Relaxed structures from a DFT study of the reaction Cl* + H* → HCl(g) (recombinative desorption; both atoms leave one Si atom) with both atoms from the first of two neighbouring top atoms that aren't dimerised (SiH-Cl and SiH-H) on otherwise H-covered Si(001)-2×1, strained by +3.0% in its plane

They can include metastable forms and reference structures, such as a clean host or a free molecule. Learned potentials proposed many of the starting structures, and made any amorphous part.

A slab (ClH49Si112), relaxed in r2SCAN+rVV10 with the first 64 atoms held:
162
Lattice="15.836 0 0 0 15.836 0 0 0 25" pbc="T T F"
H 1.98 0.826 6
H 5.939 0.826 6
H 9.898 0.826 6
H 13.857 0.826 6
H 1.98 3.134 6
H 5.939 3.134 6
H 9.898 3.134 6
H 13.857 3.134 6
H 1.98 4.785 6
H 5.939 4.785 6
H 9.898 4.785 6
H 13.857 4.785 6
H 1.98 7.093 6
H 5.939 7.093 6
H 9.898 7.093 6
H 13.857 7.093 6
H 1.98 8.743 6
H 5.939 8.743 6
H 9.898 8.743 6
H 13.857 8.743 6
H 1.98 11.052 6
H 5.939 11.052 6
H 9.898 11.052 6
H 13.857 11.052 6
H 1.98 12.703 6
H 5.939 12.703 6
H 9.898 12.703 6
H 13.857 12.703 6
H 1.98 15.011 6
H 5.939 15.011 6
H 9.898 15.011 6
H 13.857 15.011 6
Si 1.98 1.98 6.942
Si 5.939 1.98 6.942
Si 9.898 1.98 6.942
Si 13.857 1.98 6.942
Si 1.98 5.939 6.942
Si 5.939 5.939 6.942
Si 9.898 5.939 6.942
Si 13.857 5.939 6.942
Si 1.98 9.898 6.942
Si 5.939 9.898 6.942
Si 9.898 9.898 6.942
Si 13.857 9.898 6.942
Si 1.98 13.857 6.942
Si 5.939 13.857 6.942
Si 9.898 13.857 6.942
Si 13.857 13.857 6.942
Si 0 1.98 8.273
Si 3.959 1.98 8.273
Si 7.918 1.98 8.273
Si 11.877 1.98 8.273
Si 0 5.939 8.273
Si 3.959 5.939 8.273
Si 7.918 5.939 8.273
Si 11.877 5.939 8.273
Si 0 9.898 8.273
Si 3.959 9.898 8.273
Si 7.918 9.898 8.273
Si 11.877 9.898 8.273
Si 0 13.857 8.273
Si 3.959 13.857 8.273
Si 7.918 13.857 8.273
Si 11.877 13.857 8.273
Si 3.993 0 9.602
Si 7.886 0 9.601
Si 11.91 0 9.601
Si 15.803 0 9.601
Si 3.986 3.954 9.591
Si 7.896 3.964 9.61
Si 11.899 3.964 9.611
Si 15.809 3.954 9.59
Si 3.989 7.918 9.599
Si 7.885 7.918 9.603
Si 11.91 7.918 9.603
Si 15.805 7.918 9.597
Si 3.986 11.882 9.591
Si 7.896 11.872 9.61
Si 11.899 11.872 9.611
Si 15.809 11.882 9.59
Si 1.98 0 10.834
Si 9.898 0 10.836
Si 1.979 3.955 10.831
Si 1.979 7.918 10.834
Si 9.897 7.918 10.843
Si 1.979 11.88 10.831
Si 9.897 3.994 10.885
Si 9.897 11.842 10.885
Si 5.94 0 11.024
Si 13.856 0 11.022
Si 5.929 3.943 10.997
Si 13.867 3.944 10.998
Si 5.934 7.918 11.017
Si 13.862 7.918 11.016
Si 5.929 11.893 10.998
Si 13.867 11.892 10.998
Si 1.979 1.979 12.112
Si 9.898 1.984 12.119
Si 1.978 5.935 12.107
Si 1.978 9.901 12.107
Si 1.98 13.857 12.112
Si 9.899 13.853 12.12
Si 9.902 5.998 12.19
Si 9.902 9.838 12.19
Si 5.938 1.98 12.4
Si 13.858 1.979 12.398
Si 5.917 5.909 12.363
Si 13.877 5.91 12.362
Si 5.917 9.927 12.364
Si 13.877 9.927 12.362
Si 5.938 13.856 12.4
Si 13.858 13.857 12.398
Si 0.13 1.979 13.594
Si 3.829 1.979 13.595
Si 8.049 1.979 13.6
Si 11.748 1.979 13.6
Si 0.128 5.933 13.585
Si 3.827 5.933 13.585
Si 7.991 5.916 13.604
Si 11.813 5.931 13.602
Si 0.128 9.902 13.584
Si 3.827 9.902 13.585
Si 7.991 9.92 13.605
Si 11.813 9.906 13.601
Si 0.13 13.857 13.594
Si 3.829 13.856 13.595
Si 8.049 13.857 13.6
Si 11.749 13.857 13.6
Si 0.769 0 14.769
Si 3.191 0 14.769
Si 8.687 0 14.776
Si 11.109 0 14.775
Si 0.767 3.959 14.769
Si 3.188 3.959 14.767
Si 8.687 3.954 14.786
Si 11.119 3.96 14.777
Si 0.764 7.918 14.753
Si 3.186 7.918 14.753
Si 7.625 7.918 14.841
Si 0.768 11.876 14.767
Si 3.189 11.876 14.768
Si 8.687 11.883 14.787
Si 11.119 11.875 14.777
Si 11.999 7.918 14.89
H 6.149 7.918 15.072
H 13.386 7.918 15.447
H 11.06 7.919 16.037
H 0.276 0 16.179
H 3.683 0 16.179
H 8.194 0 16.186
H 11.602 0 16.185
H 8.203 3.949 16.199
H 0.272 3.961 16.178
H 3.683 3.963 16.177
H 11.6 3.951 16.191
H 0.28 7.917 16.166
H 3.667 7.918 16.166
H 0.273 11.873 16.176
H 3.683 11.873 16.178
H 8.203 11.889 16.199
H 11.601 11.885 16.19
Cl 8.42 7.916 16.757

A slab (H48Si112), relaxed in r2SCAN+rVV10 with the first 64 atoms held:
160
Lattice="15.836 0 0 0 15.836 0 0 0 25" pbc="T T F"
H 1.98 0.826 6
H 5.939 0.826 6
H 9.898 0.826 6
H 13.857 0.826 6
H 1.98 3.134 6
H 5.939 3.134 6
H 9.898 3.134 6
H 13.857 3.134 6
H 1.98 4.785 6
H 5.939 4.785 6
H 9.898 4.785 6
H 13.857 4.785 6
H 1.98 7.093 6
H 5.939 7.093 6
H 9.898 7.093 6
H 13.857 7.093 6
H 1.98 8.743 6
H 5.939 8.743 6
H 9.898 8.743 6
H 13.857 8.743 6
H 1.98 11.052 6
H 5.939 11.052 6
H 9.898 11.052 6
H 13.857 11.052 6
H 1.98 12.703 6
H 5.939 12.703 6
H 9.898 12.703 6
H 13.857 12.703 6
H 1.98 15.011 6
H 5.939 15.011 6
H 9.898 15.011 6
H 13.857 15.011 6
Si 1.98 1.98 6.942
Si 5.939 1.98 6.942
Si 9.898 1.98 6.942
Si 13.857 1.98 6.942
Si 1.98 5.939 6.942
Si 5.939 5.939 6.942
Si 9.898 5.939 6.942
Si 13.857 5.939 6.942
Si 1.98 9.898 6.942
Si 5.939 9.898 6.942
Si 9.898 9.898 6.942
Si 13.857 9.898 6.942
Si 1.98 13.857 6.942
Si 5.939 13.857 6.942
Si 9.898 13.857 6.942
Si 13.857 13.857 6.942
Si 0 1.98 8.273
Si 3.959 1.98 8.273
Si 7.918 1.98 8.273
Si 11.877 1.98 8.273
Si 0 5.939 8.273
Si 3.959 5.939 8.273
Si 7.918 5.939 8.273
Si 11.877 5.939 8.273
Si 0 9.898 8.273
Si 3.959 9.898 8.273
Si 7.918 9.898 8.273
Si 11.877 9.898 8.273
Si 0 13.857 8.273
Si 3.959 13.857 8.273
Si 7.918 13.857 8.273
Si 11.877 13.857 8.273
Si 3.992 0 9.6
Si 7.884 0 9.6
Si 11.908 0 9.601
Si 15.802 0 9.602
Si 3.993 3.958 9.599
Si 7.888 3.961 9.605
Si 11.904 3.961 9.604
Si 15.807 3.958 9.598
Si 3.992 7.918 9.598
Si 7.883 7.918 9.599
Si 11.91 7.918 9.597
Si 15.807 7.918 9.599
Si 3.993 11.878 9.599
Si 7.888 11.875 9.605
Si 11.904 11.875 9.604
Si 15.806 11.878 9.598
Si 1.979 0 10.834
Si 9.895 0 10.836
Si 1.981 3.958 10.834
Si 1.981 7.918 10.834
Si 9.899 7.918 10.829
Si 1.981 11.878 10.834
Si 9.896 3.971 10.853
Si 9.896 11.865 10.853
Si 5.937 0 11.021
Si 13.854 0 11.023
Si 13.859 3.949 11.012
Si 5.938 3.958 11.021
Si 5.936 7.918 11.019
Si 13.857 7.918 11.014
Si 5.938 11.878 11.021
Si 13.859 11.886 11.012
Si 1.979 1.979 12.113
Si 9.892 1.98 12.115
Si 1.983 5.938 12.111
Si 9.88 5.966 12.132
Si 1.983 9.898 12.11
Si 9.88 9.871 12.132
Si 1.979 13.857 12.113
Si 9.892 13.855 12.115
Si 5.939 1.979 12.399
Si 13.854 1.979 12.404
Si 5.942 5.938 12.394
Si 13.873 5.931 12.38
Si 5.943 9.898 12.394
Si 13.873 9.905 12.38
Si 5.938 13.857 12.399
Si 13.854 13.857 12.404
Si 0.13 1.979 13.596
Si 3.83 1.979 13.595
Si 8.044 1.985 13.599
Si 11.741 1.977 13.598
Si 0.135 5.936 13.594
Si 3.834 5.938 13.591
Si 11.763 5.899 13.571
Si 8.035 6.002 13.617
Si 8.035 9.834 13.617
Si 0.135 9.9 13.594
Si 3.834 9.898 13.591
Si 11.763 9.937 13.571
Si 0.13 13.857 13.596
Si 3.83 13.857 13.595
Si 8.044 13.851 13.599
Si 11.741 13.859 13.598
Si 0.769 0 14.771
Si 3.191 0 14.77
Si 8.678 0 14.772
Si 11.1 0 14.775
Si 11.086 3.949 14.776
Si 0.772 3.958 14.771
Si 3.194 3.96 14.769
Si 8.66 3.984 14.758
Si 0.77 7.918 14.766
Si 3.194 7.918 14.766
Si 11.441 7.918 14.769
Si 0.772 11.879 14.77
Si 3.193 11.876 14.769
Si 8.66 11.852 14.758
Si 11.086 11.887 14.776
Si 8.166 7.918 15.1
H 9.891 7.921 15.258
H 12.036 7.918 16.138
H 0.276 0 16.181
H 3.682 0 16.181
H 8.189 0 16.183
H 11.595 0 16.184
H 0.277 3.962 16.18
H 3.685 3.961 16.179
H 8.188 3.967 16.176
H 11.587 3.969 16.182
H 0.274 7.917 16.175
H 3.684 7.918 16.177
H 0.278 11.874 16.18
H 3.685 11.875 16.179
H 8.188 11.869 16.176
H 11.588 11.868 16.182
